Relaxed point defects in BaCu2O2 (I41/amd)

Each is one defect in a periodic cell, named by the atoms that it adds and removes. Nearby atoms may have rearranged, and its site needn't be the most stable one. Unless it was free, the lattice is the bulk crystal's, which may come from another functional.

One O vacancy (Ba10Cu20O19, charge +1, atomic moments summing to 0.7 μB), loosely relaxed in r2SCAN:
49
Lattice="0 0 10.0344 -8.5935 -2.8645 5.0172 2.8645 -8.5935 5.0172" pbc="T T T"
Ba 0.004 -1.513 1.246
Ba -2.916 -1.433 3.721
O -0.025 -1.448 3.871
Cu 0.058 -5.706 4.975
Cu -5.793 -2.859 5.007
Cu 0.021 -2.854 5.022
O -5.743 -4.285 6.135
O 0.058 -4.302 6.13
Ba -2.857 -4.293 6.22
O -2.904 -7.146 6.346
O -2.829 -1.412 6.342
Cu -4.319 -7.156 7.498
Cu -1.504 -7.16 7.516
Cu -4.249 -1.434 7.492
Cu -1.422 -1.411 7.504
Cu 1.716 -7.168 8.13
O -0.08 -7.168 8.633
O -5.726 -7.213 8.664
Ba -5.679 -4.29 8.744
Ba -0.045 -4.302 8.742
O -0.002 -1.407 8.651
O -2.947 -10.033 8.886
O -2.878 -4.295 8.863
Cu -2.928 -8.592 9.999
Cu -2.886 -5.737 9.986
Cu -2.844 -2.86 9.996
O -2.905 -7.164 11.13
O -2.793 -1.424 11.126
Ba -0.059 -7.161 11.266
Ba -5.722 -7.072 11.292
O -5.739 -4.286 11.394
O 0.026 -4.279 11.393
Cu -7.176 -4.288 12.522
Cu -4.284 -4.294 12.504
Cu -1.421 -4.3 12.514
Cu -4.573 -10.041 13.142
O -2.859 -4.309 13.636
O -2.784 -10.028 13.661
Ba -2.824 -7.156 13.765
O -5.739 -7.148 13.919
O 0.045 -7.147 13.897
Cu -5.725 -11.418 14.961
Cu -5.727 -8.64 14.969
Cu 0.064 -8.595 15.003
Cu -5.737 -5.754 15.088
O -5.707 -10.032 16.183
Ba -2.795 -10.016 16.294
Cu -7.149 -7.18 17.559
Ba -5.729 -10.026 18.779

One interstitial O atom (Ba10Cu20O21, charge -1, atomic moments summing to 1 μB), relaxed in r2SCAN:
51
Lattice="0 0 10.0344 -8.5935 -2.8645 5.0172 2.8645 -8.5935 5.0172" pbc="T T T"
Ba 0.068 -1.476 1.335
Ba -2.91 -1.421 3.703
O -0.056 -1.435 3.933
Cu -0.14 -5.721 4.942
Cu -5.767 -2.972 5.012
Cu -0.062 -2.87 5.05
O -0.123 -4.331 6.146
O -2.877 -6.981 6.288
O -5.728 -4.327 6.253
Ba -2.935 -4.26 6.251
O -2.847 -1.423 6.339
Cu -4.291 -7.136 7.448
Cu 1.45 -7.24 7.511
Cu -1.476 -7.08 7.48
Cu -4.295 -1.46 7.469
Cu -1.513 -1.474 7.578
O -5.683 -7.289 8.628
O -0.018 -7.191 8.581
O -2.977 -10.204 8.801
Ba -0.064 -4.33 8.824
O -0.135 -1.572 8.767
O -2.803 -4.358 8.917
Ba -5.585 -4.416 9.037
Cu -2.769 -8.796 9.929
Cu -2.766 -5.916 10.014
Cu -2.809 -2.856 9.984
O -2.313 -7.445 11.003
O -2.783 -1.4 11.093
Ba 0.205 -7.197 11.243
Ba -5.973 -7.377 11.261
O -4.226 -5.607 11.274
O -5.72 -10.124 11.373
O -0.017 -4.289 11.471
O -6.067 -3.669 11.483
Cu -4.276 -10.113 12.5
Cu -4.536 -4.13 12.464
Cu 1.44 -4.344 12.569
Cu -7.374 -4.199 12.585
Cu -1.477 -4.239 12.575
Ba -3.006 -6.961 13.453
O -2.853 -10.132 13.62
O -3.001 -4.17 13.602
O -0.13 -7.138 13.839
O -5.815 -7.089 13.889
Cu -0.007 -8.591 14.936
Cu -5.667 -11.407 15.02
Cu -5.704 -8.52 15.003
Cu -5.763 -5.742 15.125
O -5.588 -9.946 16.128
Ba -2.811 -9.743 16.177
Ba -5.685 -10.093 18.753

One interstitial Ba atom (Ba11Cu20O20, charge +3, atomic moments summing to 1 μB), loosely relaxed in r2SCAN:
51
Lattice="0 0 10.0344 -8.5935 -2.8645 5.0172 2.8645 -8.5935 5.0172" pbc="T T T"
Ba -0.005 -1.364 1.236
Cu -0.907 -4.342 3.412
Ba -2.88 -1.303 3.709
O -0.093 -1.462 3.931
Cu -5.718 -2.849 5.119
Cu 0.009 -2.841 5.124
Cu -0.02 -0.052 5.093
Cu 0.024 -5.761 5.175
O -5.781 -4.302 6.224
O 0.124 -4.279 6.243
O -2.842 -7.204 6.322
Ba -2.818 -4.231 6.26
O -2.866 -1.322 6.283
Cu -4.337 -7.16 7.371
Cu -1.389 -7.132 7.421
Cu -1.424 -1.408 7.412
Cu 1.435 -7.109 7.518
O -5.725 -7.166 8.561
O -0.015 -7.115 8.63
O -0.016 -1.447 8.567
Ba -5.827 -4.314 8.795
O -3.041 -4.336 8.781
Ba 0.094 -4.27 8.803
O -2.849 -10.028 8.985
Cu -2.916 -6.274 9.145
Cu -2.928 -2.353 9.101
Cu -2.837 -8.581 10.108
O -2.824 -6.966 10.984
O -2.87 -1.625 10.963
Ba -5.674 -7.181 11.284
Ba 0.03 -7.122 11.321
Ba -2.838 -4.252 11.293
O -5.717 -9.992 11.423
O -5.537 -4.289 11.61
O -0.194 -4.239 11.593
Cu -1.478 -10.015 12.375
Cu -4.257 -10.032 12.507
Cu -7.162 -4.294 12.462
Cu -4.829 -4.37 13.445
O -2.817 -10.098 13.623
Ba -2.848 -7.258 13.78
O -2.882 -4.514 13.783
O -5.734 -7.157 13.978
O -0.009 -7.141 14.017
Cu -5.724 -8.586 15.117
Cu -0.005 -8.614 15.097
Cu -5.725 -5.78 15.187
O -5.705 -10.045 16.204
Ba -2.892 -10.038 16.318
Cu -7.171 -7.126 17.474
Ba -5.722 -10.002 18.821

O in place of one Ba atom (Ba9Cu20O21, charge -2), loosely relaxed in r2SCAN:
50
Lattice="0 0 10.0344 -8.5935 -2.8645 5.0172 2.8645 -8.5935 5.0172" pbc="T T T"
Ba -2.944 -1.451 3.726
O -0.074 -1.192 3.784
Cu -0.232 -2.592 4.926
Cu -0.123 -5.498 4.977
Cu -5.829 -2.781 5.22
O -0.525 -4.012 5.956
O 1.172 -6.044 6.263
O -5.841 -4.232 6.347
Ba -3.07 -4.218 6.318
O -2.708 -7.017 6.366
O -2.859 -1.38 6.369
Cu -4.255 -7.095 7.351
Cu 1.746 -7.308 7.547
Cu -1.29 -7.133 7.528
Cu -1.414 -1.472 7.5
Ba 0.439 -4.42 8.342
O -5.732 -7.132 8.425
O 0.196 -7.292 8.61
O 0.021 -1.648 8.599
O -3.108 -4.268 8.895
Ba -5.827 -4.578 9.032
O -2.908 -9.974 9.053
Ba -5.805 -9.634 9.222
Cu -2.785 -5.642 10.045
Cu -2.968 -2.8 9.969
Cu -2.763 -8.482 10.089
Ba -0.081 -1.67 11.143
O -2.85 -1.35 11.101
O -2.498 -7.049 11.155
O -0.031 -4.423 11.203
Ba 0.132 -7.192 11.303
O -5.706 -3.909 11.491
O -5.362 -10.584 11.58
Cu -1.407 -4.372 12.432
Cu -7.15 -4.206 12.541
Cu -4.239 -4.202 12.507
Cu -4.025 -10.198 12.699
Cu -1.307 -9.936 12.672
O -2.797 -4.306 13.628
Ba -3.073 -7.11 13.657
O -2.686 -9.838 13.861
O -0.077 -6.998 13.915
O -5.661 -7.143 14.186
Cu -0.039 -8.526 14.941
Cu -5.708 -11.309 15.064
Cu -5.744 -5.735 15.34
Cu -5.676 -8.537 15.366
O -5.652 -10.046 16.406
Ba -2.897 -9.89 16.435
Cu -7.128 -7.195 17.279

O in place of one Ba atom (Ba9Cu20O21, charge -3, atomic moments summing to 1 μB), loosely relaxed in r2SCAN:
50
Lattice="0 0 10.0344 -8.5935 -2.8645 5.0172 2.8645 -8.5935 5.0172" pbc="T T T"
Ba -2.891 -1.419 3.733
O -0.025 -1.274 3.808
Cu -0.221 -2.673 4.947
Cu -0.123 -5.545 5.048
Cu -5.833 -2.781 5.216
O -0.624 -4.037 6.012
O -2.721 -7.02 6.338
O 1.418 -5.809 6.274
O -5.876 -4.241 6.339
Ba -3.107 -4.206 6.304
O -2.89 -1.37 6.388
Cu -4.253 -7.087 7.336
Cu 1.725 -7.315 7.502
Cu -1.3 -7.114 7.493
Cu -1.429 -1.473 7.503
Ba 0.491 -4.43 8.306
O -5.721 -7.115 8.411
O 0.16 -7.285 8.595
O 0.009 -1.65 8.597
O -3.126 -4.273 8.882
Ba -5.849 -4.579 9.016
O -2.863 -9.972 9.053
Ba -5.809 -9.594 9.282
Cu -2.787 -5.637 10.038
Cu -2.981 -2.807 9.956
Cu -2.734 -8.482 10.09
O -2.479 -7.04 11.147
Ba -0.096 -1.694 11.145
O -2.878 -1.376 11.111
O -0.038 -4.44 11.223
Ba 0.154 -7.178 11.303
O -5.739 -3.899 11.469
O -5.347 -10.686 11.561
Cu -1.418 -4.35 12.447
Cu -7.183 -4.197 12.518
Cu -4.282 -4.173 12.504
Cu -4.057 -10.205 12.709
Cu -1.333 -9.931 12.697
Ba -3.033 -7.084 13.648
O -2.838 -4.268 13.614
O -2.721 -9.812 13.875
O -0.08 -7.033 13.924
O -5.612 -7.141 14.191
Cu -0.035 -8.543 14.964
Cu -5.693 -11.347 15.053
Cu -5.654 -8.555 15.341
Cu -5.744 -5.74 15.339
O -5.652 -10.063 16.382
Ba -2.908 -9.885 16.452
Cu -7.126 -7.193 17.28

O in place of one Cu atom (Ba10Cu19O21, charge -1), loosely relaxed in r2SCAN:
50
Lattice="0 0 10.0344 -8.5935 -2.8645 5.0172 2.8645 -8.5935 5.0172" pbc="T T T"
Ba -0.039 -1.334 1.173
O -0.052 -2.174 3.572
Ba -2.751 -1.404 3.773
O -0.08 -0.634 3.765
Cu -0.026 -3.306 4.978
Cu 0.007 -5.952 5.148
Cu -5.711 -2.765 5.059
O -5.761 -4.187 6.205
O -0.02 -4.529 6.297
Ba -2.948 -4.31 6.321
O -2.899 -7.122 6.411
O -2.86 -1.457 6.4
Cu -7.162 -7.152 7.535
Cu 1.413 -7.1 7.53
Cu -1.474 -7.155 7.56
Cu -4.328 -7.087 7.571
Cu -1.458 -1.458 7.556
O 0.006 -1.442 8.629
O -0.022 -7.159 8.666
O -5.76 -7.062 8.718
Ba -0.03 -4.283 8.845
O -2.807 -9.983 8.884
O -2.936 -4.287 8.912
Ba -5.981 -4.228 8.851
Cu -2.809 -8.558 10.025
Cu -2.882 -5.716 10.047
Cu -2.934 -2.89 10.076
Ba 0.251 -7.197 11.24
O -2.83 -7.148 11.18
O -2.898 -1.456 11.2
Ba -5.675 -7.133 11.325
O -5.735 -9.895 11.433
O 0.003 -4.381 11.411
O -5.713 -4.236 11.425
Cu -1.438 -10.004 12.545
Cu -4.292 -9.946 12.546
Cu -4.269 -4.256 12.549
Cu -1.438 -4.328 12.53
Cu -7.123 -4.283 12.57
O -2.865 -9.978 13.686
O -2.851 -4.303 13.705
Ba -2.809 -7.121 13.779
O 0.008 -7.251 13.891
O -5.744 -7.005 13.921
Cu -0.02 -8.691 15.008
Cu -5.755 -5.587 15.063
Cu -5.694 -8.308 15.208
Ba -3.004 -9.995 16.303
O -5.669 -9.649 16.406
Ba -5.697 -10.001 18.861

O in place of one Cu atom (Ba10Cu19O21, charge -3), loosely relaxed in r2SCAN:
50
Lattice="0 0 10.0344 -8.5935 -2.8645 5.0172 2.8645 -8.5935 5.0172" pbc="T T T"
Ba -0.073 -1.112 1.269
O -0.068 -2.733 3.181
Ba -2.605 -1.575 3.785
Cu -0.157 -3.66 4.717
Cu -5.735 -2.752 5.217
Cu 0.03 -6.107 5.303
O -0.223 -4.545 6.295
O -2.966 -7.045 6.355
Ba -3.066 -4.298 6.417
O -5.891 -4.149 6.407
O -2.821 -1.538 6.462
Cu -4.416 -7.039 7.518
Cu -1.53 -7.023 7.501
Cu 1.481 -7.067 7.598
Cu -1.47 -1.506 7.696
O -0.117 -6.982 8.618
O -5.803 -7.084 8.71
O 0.009 -1.403 8.747
O 2.261 -8.621 8.774
O -2.61 -4.303 8.94
Ba 0.094 -4.285 8.888
O -2.687 -10.017 8.991
Ba -6.837 -3.883 9.133
Cu -2.839 -8.567 10.099
Cu -2.885 -5.695 10.101
Cu -2.783 -2.934 10.114
Ba 0.777 -7.449 10.958
O -3.203 -7.146 11.177
O -2.822 -1.459 11.185
Ba -5.837 -6.982 11.327
O 0.056 -4.953 11.321
O -5.696 -9.699 11.371
O -5.761 -4.104 11.491
Cu -4.202 -9.768 12.427
Cu -1.412 -4.477 12.353
Cu 1.405 -4.364 12.468
Cu -4.259 -4.227 12.541
Cu -1.406 -9.989 12.596
Cu -7.129 -4.182 12.69
O -2.806 -4.338 13.645
O -2.865 -9.886 13.691
Ba -2.636 -7.037 13.692
O 0.159 -7.271 13.871
O -5.614 -6.903 14.015
Cu 0.075 -8.749 14.916
Cu -5.455 -8.28 15.236
Cu -5.787 -5.567 15.26
O -5.251 -9.757 16.307
Ba -2.699 -9.839 16.392
Ba -5.673 -9.828 18.813

O in place of one Cu atom (Ba10Cu19O21, charge -2, atomic moments summing to 1 μB), loosely relaxed in r2SCAN:
50
Lattice="0 0 10.0344 -8.5935 -2.8645 5.0172 2.8645 -8.5935 5.0172" pbc="T T T"
Ba -0.093 -1.504 1.19
O -0.155 -2.572 3.506
Ba -2.524 -1.381 3.824
Cu -0.075 -3.632 4.923
Cu -5.757 -2.78 5.189
Cu 0.046 -6.149 5.254
O -5.834 -4.209 6.339
O -2.897 -7.073 6.442
O 0.001 -4.706 6.371
Ba -3.023 -4.284 6.403
O -2.916 -1.469 6.454
Cu 1.518 -7.113 7.511
Cu -1.462 -7.1 7.587
Cu -4.334 -7.044 7.599
Cu -1.476 -1.454 7.567
O 2.536 -8.559 8.224
O 0.023 -7.119 8.647
O 0.021 -1.391 8.598
O -5.778 -7.004 8.709
Ba 0.125 -4.255 8.829
O -2.605 -4.302 8.913
Ba -6.562 -4.026 8.928
O -2.816 -10.041 8.965
Cu -2.736 -5.737 10.024
Cu -2.777 -8.582 10.065
Cu -2.87 -2.956 10.092
Ba 0.272 -7.178 11.235
O -2.78 -7.144 11.189
O -2.942 -1.527 11.233
O -5.747 -9.506 11.323
Ba -5.582 -6.932 11.272
O -0.004 -4.523 11.372
O -5.676 -4.091 11.43
Cu -4.347 -9.823 12.482
Cu -1.497 -10.015 12.609
Cu -1.416 -4.358 12.566
Cu -7.107 -4.189 12.552
Cu -4.244 -4.183 12.593
O -2.955 -9.946 13.708
Ba -2.787 -7.098 13.794
O -2.853 -4.329 13.761
O 0.055 -7.352 13.895
O -5.634 -6.969 13.965
Cu -0.011 -8.798 14.993
Cu -5.627 -8.332 15.211
Cu -5.743 -5.591 15.164
O -5.59 -9.735 16.346
Ba -2.869 -9.879 16.375
Cu -7.16 -7.135 17.53
Ba -5.673 -9.969 18.846

Ba in place of one O atom (Ba11Cu20O19, charge +2), loosely relaxed in r2SCAN:
50
Lattice="0 0 10.0344 -8.5935 -2.8645 5.0172 2.8645 -8.5935 5.0172" pbc="T T T"
Ba 0.101 -1.455 1.297
Ba -2.802 -1.566 3.693
O 0.006 -1.511 3.966
Cu 0.03 -5.265 4.122
Cu 0.039 -2.954 5.074
Cu -5.697 -2.834 5.055
O 0.058 -4.547 5.99
O -5.661 -4.269 6.174
Ba -0.056 -7.234 6.258
Ba -2.836 -4.361 6.28
O -2.787 -1.544 6.259
O -2.67 -7.213 6.496
Cu -4.274 -7.22 7.399
Cu -4.248 -1.489 7.37
Cu -1.343 -1.446 7.378
Cu 1.847 -7.114 8.344
Cu -1.982 -7.093 8.381
O -5.686 -7.237 8.576
O -0.002 -1.344 8.623
Ba 0.025 -4.201 8.747
O -0.063 -6.914 8.751
Ba -5.67 -4.338 8.781
O -2.848 -10.025 8.908
O -2.838 -4.331 8.985
Cu -2.834 -8.643 10.101
Cu -8.525 -2.884 10.056
Cu -2.795 -2.881 10.101
Cu -2.836 -5.703 10.195
O -2.746 -1.279 10.997
O -2.89 -7.21 11.23
Ba 0.069 -7.245 11.242
Ba -5.71 -7.122 11.299
O 0.048 -4.222 11.328
O -5.695 -4.34 11.422
Cu -1.423 -4.326 12.409
Cu -7.161 -4.288 12.51
Cu -4.216 -4.337 12.487
Cu -4.528 -10.064 12.973
O -2.746 -10.076 13.59
O -2.793 -4.344 13.631
Ba -2.909 -7.227 13.783
O -0.071 -7.19 13.764
O -5.745 -7.128 13.967
Cu 0.052 -9.148 14.133
Cu -5.663 -8.566 15.12
Cu -5.687 -5.735 15.13
O -5.589 -10.039 16.239
Ba -2.795 -10.098 16.264
Cu -7.093 -7.19 17.449
Ba -5.627 -10.023 18.754

Ba in place of one O atom (Ba11Cu20O19, charge +3, atomic moments summing to 0.7 μB), loosely relaxed in r2SCAN:
50
Lattice="0 0 10.0344 -8.5935 -2.8645 5.0172 2.8645 -8.5935 5.0172" pbc="T T T"
Ba 0.097 -1.449 1.257
Ba -2.81 -1.588 3.706
O 0.035 -1.53 3.93
Cu 0.116 -5.256 4.124
Cu -5.676 -2.838 5.013
Cu 0.037 -2.948 5.07
O 0.024 -4.543 5.984
O -5.703 -4.268 6.134
Ba -0.135 -7.229 6.248
Ba -2.852 -4.328 6.281
O -2.816 -1.507 6.274
O -2.693 -7.205 6.5
Cu -1.33 -1.448 7.337
Cu -4.292 -7.212 7.39
Cu -4.246 -1.457 7.424
Cu -2.03 -7.097 8.416
O -5.712 -7.212 8.547
Cu 1.761 -7.152 8.494
O 0.014 -1.361 8.584
Ba -5.649 -4.338 8.746
Ba 0 -4.196 8.734
O -0.093 -6.938 8.761
O -2.763 -9.998 8.913
O -2.828 -4.333 8.992
Cu -8.519 -2.921 10.017
Cu -2.866 -8.639 10.118
Cu -2.793 -2.877 10.102
Cu -2.875 -5.701 10.201
O -2.749 -1.276 11.005
O -2.961 -7.209 11.248
Ba -0.081 -7.224 11.292
Ba -5.739 -7.114 11.273
O 0.015 -4.203 11.317
O -5.687 -4.365 11.384
Cu -1.416 -4.325 12.448
Cu -4.213 -4.366 12.459
Cu -7.151 -4.288 12.468
Cu -4.565 -10.075 13.21
O -2.752 -10.031 13.625
O -2.808 -4.373 13.633
Ba -2.944 -7.204 13.809
O 0.34 -7.183 13.792
O -5.708 -7.146 13.942
Cu 0.18 -9.153 14.149
Cu -5.666 -8.577 15.091
Cu -5.712 -5.745 15.103
O -5.598 -10.065 16.179
Ba -2.757 -10.122 16.274
Cu -7.1 -7.176 17.397
Ba -5.597 -10.021 18.683

Cu in place of one O atom (Ba10Cu21O19, charge +1), loosely relaxed in r2SCAN:
50
Lattice="0 0 10.0344 -8.5935 -2.8645 5.0172 2.8645 -8.5935 5.0172" pbc="T T T"
Ba 0.043 -1.621 1.205
Ba -2.867 -1.43 3.747
O -0.013 -1.453 3.861
Cu 0.115 -5.749 5.014
Cu 0.021 -2.885 4.981
Cu -5.723 -2.83 4.973
O -5.722 -4.262 6.1
O 0.042 -4.309 6.117
Ba -2.843 -4.294 6.214
O -2.8 -7.156 6.334
Cu 1.657 -7.168 6.296
O -2.924 -1.452 6.39
Cu -4.24 -7.151 7.465
Cu -1.491 -1.447 7.527
Cu -1.456 -7.17 7.565
Cu 1.682 -7.18 8.51
O -5.671 -7.175 8.607
O -0.025 -1.455 8.614
Ba -5.722 -4.266 8.713
O -2.853 -10.017 8.821
O -0.163 -7.189 8.836
Ba -0.01 -4.352 8.751
O -2.892 -4.337 8.837
Cu -2.896 -8.608 9.992
Cu -2.879 -5.774 9.964
Cu -8.555 -2.903 10.034
Cu -2.847 -2.926 9.983
O -2.904 -7.182 11.135
O -2.791 -1.506 11.132
Ba -5.7 -6.981 11.239
Ba -0.089 -7.196 11.386
O 0.024 -4.364 11.411
O -5.737 -4.204 11.382
Cu -1.597 -10.026 12.402
Cu -7.196 -4.266 12.487
Cu -4.289 -4.274 12.506
Cu -1.417 -4.34 12.54
Cu -4.757 -10.029 12.594
O -3.076 -10.009 13.479
O -2.865 -4.352 13.641
Ba -2.921 -7.183 13.757
O -5.746 -7.145 13.91
O 0.137 -7.201 13.967
Cu -5.728 -5.705 15.023
Cu 0.141 -8.652 15.05
Cu -5.713 -8.567 15.064
O -5.62 -10.037 16.149
Ba -2.747 -10.025 16.189
Cu -7.113 -7.208 17.531
Ba -5.583 -10.031 18.68

Cu in place of one O atom (Ba10Cu21O19, charge -1), loosely relaxed in r2SCAN:
50
Lattice="0 0 10.0344 -8.5935 -2.8645 5.0172 2.8645 -8.5935 5.0172" pbc="T T T"
Ba -0.02 -1.549 1.271
Ba -2.867 -1.344 3.731
O 0.015 -1.369 3.878
Cu 0.003 -2.826 4.972
Cu 0.016 -5.742 5.06
Cu -5.71 -2.826 5.067
O -5.64 -4.34 6.126
O -0.014 -4.235 6.126
Ba -2.849 -4.295 6.18
O -3.113 -7.127 6.321
O -2.634 -1.431 6.33
Cu 0.601 -7.186 7.129
Cu -4.524 -7.146 7.473
Cu -1.222 -1.432 7.477
Cu -1.889 -7.137 7.686
Cu -3.892 -1.441 7.664
O -5.848 -7.204 8.728
Ba 0.002 -4.385 8.734
Ba -5.748 -4.206 8.739
O 0.115 -1.401 8.715
O -0.442 -7.158 8.779
O -2.881 -4.295 8.804
O -2.787 -10.002 8.887
Cu -2.869 -5.705 9.972
Cu -2.875 -2.883 9.969
Cu -2.878 -8.595 10.103
O -2.834 -7.083 11.171
O -2.864 -1.506 11.166
Ba 0.041 -7.169 11.325
Ba -5.704 -7.051 11.322
O -0.011 -4.326 11.367
O -5.705 -4.247 11.371
Cu -5.741 -10.027 12.014
Cu -3.497 -10.024 12.107
Cu -4.26 -4.295 12.487
Cu -1.452 -4.335 12.494
Cu -7.083 -4.263 12.568
Cu 1.339 -4.333 12.595
O -2.86 -4.353 13.64
O -2.467 -10.065 13.784
Ba -2.861 -7.259 13.767
O -5.792 -7.211 13.931
O -0.08 -7.168 13.923
Cu -5.725 -5.767 15.039
Cu -5.703 -11.426 15.086
Cu -5.744 -8.612 15.103
Cu 0.044 -8.59 15.11
O -5.698 -10.026 16.267
Ba -2.867 -10.014 16.331
Ba -5.707 -10.022 18.927

Cu in place of one O atom (Ba10Cu21O19, charge -3), loosely relaxed in r2SCAN:
50
Lattice="0 0 10.0344 -8.5935 -2.8645 5.0172 2.8645 -8.5935 5.0172" pbc="T T T"
Ba 0.012 -1.433 1.259
Ba -2.788 -1.389 3.707
O 0.219 -1.572 3.905
Cu 0.116 -5.85 5.048
Cu 0.086 -2.964 5.038
Cu -5.601 -2.783 4.997
O -5.655 -4.205 6.13
Cu 1.947 -7.152 6.196
O 0.027 -4.361 6.198
Ba -2.742 -4.35 6.183
O -2.84 -7.152 6.281
O -2.859 -1.46 6.377
Cu -4.301 -7.17 7.373
Cu -4.399 -1.497 7.38
Cu -1.574 -7.147 7.603
Cu -1.458 -1.472 7.558
Cu 1.501 -7.275 8.398
O -5.663 -7.203 8.579
O 0.029 -1.53 8.62
Ba -5.649 -4.316 8.7
O -2.684 -9.992 8.808
O -2.83 -4.329 8.8
Ba 0.016 -4.35 8.8
O -0.336 -7.098 8.912
Cu -2.803 -8.587 10
Cu -2.83 -5.743 9.97
Cu -8.545 -2.882 9.955
Cu -2.868 -2.923 9.976
O -2.888 -7.15 11.125
O -2.942 -1.524 11.128
Ba -5.727 -7.091 11.224
O -5.734 -4.197 11.324
Ba 0.058 -7.202 11.443
O -0.009 -4.276 11.428
Cu -7.204 -4.295 12.408
Cu -4.286 -4.248 12.443
Cu -1.456 -4.318 12.533
Cu 1.429 -4.337 12.561
Cu -4.816 -9.978 12.867
O -2.974 -10.156 13.52
O -2.905 -4.33 13.64
Ba -3.014 -7.24 13.699
O -0.498 -7.172 13.906
O -5.842 -7.052 13.929
Cu -5.778 -8.61 14.95
Cu -5.741 -5.653 15.071
Cu 0.18 -8.466 15.17
Ba -2.762 -9.986 16.134
O -5.81 -10.018 16.155
Ba -5.399 -10.107 18.66

Cu in place of one O atom (Ba10Cu21O19, charge -2, atomic moments summing to 0.5 μB), loosely relaxed in r2SCAN:
50
Lattice="0 0 10.0344 -8.5935 -2.8645 5.0172 2.8645 -8.5935 5.0172" pbc="T T T"
Ba 0.027 -1.481 1.224
Cu 1.436 -4.337 2.535
Ba -2.774 -1.393 3.701
O 0.137 -1.555 3.904
Cu 0.063 -2.953 5.045
Cu -5.592 -2.796 4.953
Cu 0.103 -5.85 5.058
O -5.681 -4.191 6.114
Cu 1.903 -7.176 6.199
O 0.038 -4.355 6.198
Ba -2.747 -4.335 6.182
O -2.854 -7.153 6.312
O -2.842 -1.474 6.355
Cu -4.305 -7.15 7.416
Cu -4.375 -1.5 7.365
Cu -1.421 -1.471 7.511
Cu -1.548 -7.167 7.592
Cu 1.535 -7.211 8.414
O -5.677 -7.181 8.616
O 0.038 -1.507 8.608
Ba -5.69 -4.31 8.699
O -2.67 -9.996 8.781
Ba -0.001 -4.352 8.802
O -2.867 -4.333 8.813
O -0.293 -7.148 8.896
Cu -2.783 -8.576 9.946
Cu -2.868 -5.764 9.958
Cu -8.555 -2.904 9.997
Cu -2.868 -2.914 9.967
O -2.904 -7.178 11.108
O -2.891 -1.506 11.112
Ba -5.732 -7.101 11.263
O -5.727 -4.196 11.318
Ba 0.04 -7.207 11.449
O 0.004 -4.302 11.434
Cu -7.176 -4.296 12.425
Cu -4.289 -4.241 12.446
Cu -1.444 -4.315 12.538
Cu -4.804 -10.025 12.955
O -2.958 -10.122 13.488
O -2.904 -4.303 13.629
Ba -3.015 -7.208 13.705
O -0.492 -7.163 13.904
O -5.846 -7.071 13.96
Cu -5.775 -8.599 15.024
Cu 0.135 -8.48 15.127
Cu -5.746 -5.644 15.059
Ba -2.743 -9.989 16.125
O -5.823 -10.049 16.178
Ba -5.369 -10.061 18.632

Cu in place of one Ba atom (Ba9Cu21O20, charge -2, atomic moments summing to 0.6 μB), loosely relaxed in r2SCAN:
50
Lattice="0 0 10.0344 -8.5935 -2.8645 5.0172 2.8645 -8.5935 5.0172" pbc="T T T"
Ba -0.025 -1.624 1.203
Ba -2.905 -1.394 3.733
O -0.108 -1.371 3.876
Cu -0.126 -5.844 4.932
Cu -0.104 -2.822 4.983
Cu -5.759 -2.766 5.177
O -0.221 -4.349 5.998
O -2.883 -7.011 6.332
Ba -2.923 -4.254 6.252
O -5.74 -4.174 6.351
O -2.865 -1.431 6.387
Cu 1.479 -7.251 7.431
Cu -4.352 -7.091 7.461
Cu -1.437 -7.056 7.467
Cu -1.417 -1.479 7.513
Ba 0.363 -4.332 8.536
O -5.802 -7.181 8.639
O 0.031 -7.137 8.555
O 0.027 -1.572 8.624
O -3.004 -4.292 8.834
O -2.91 -10.009 8.947
Ba -5.695 -9.915 8.976
Ba -5.753 -4.436 8.989
Cu -2.8 -8.534 10.023
Cu -2.787 -5.699 9.972
Cu -2.888 -2.883 9.981
Cu -8.569 -2.898 10.135
Cu -6.747 -7.202 10.43
O -2.499 -7.102 11.086
O -2.819 -1.47 11.149
Ba 0.102 -7.198 11.243
O -0.029 -4.413 11.276
O -5.667 -10.503 11.432
O -5.73 -3.795 11.45
Cu -1.46 -4.363 12.432
Cu 1.427 -4.359 12.403
Cu -4.261 -10.154 12.518
Cu -7.176 -4.211 12.471
Cu -4.292 -4.136 12.487
Cu -1.431 -9.983 12.568
Ba -3.252 -7.132 13.508
O -2.862 -4.313 13.61
O -2.879 -9.916 13.688
O -0.061 -7.263 13.834
O -5.743 -7.155 14.299
Cu 0.005 -8.687 14.959
Cu -5.69 -8.57 15.438
Cu -5.736 -5.746 15.45
Ba -2.822 -9.814 16.299
O -5.616 -10.135 16.377
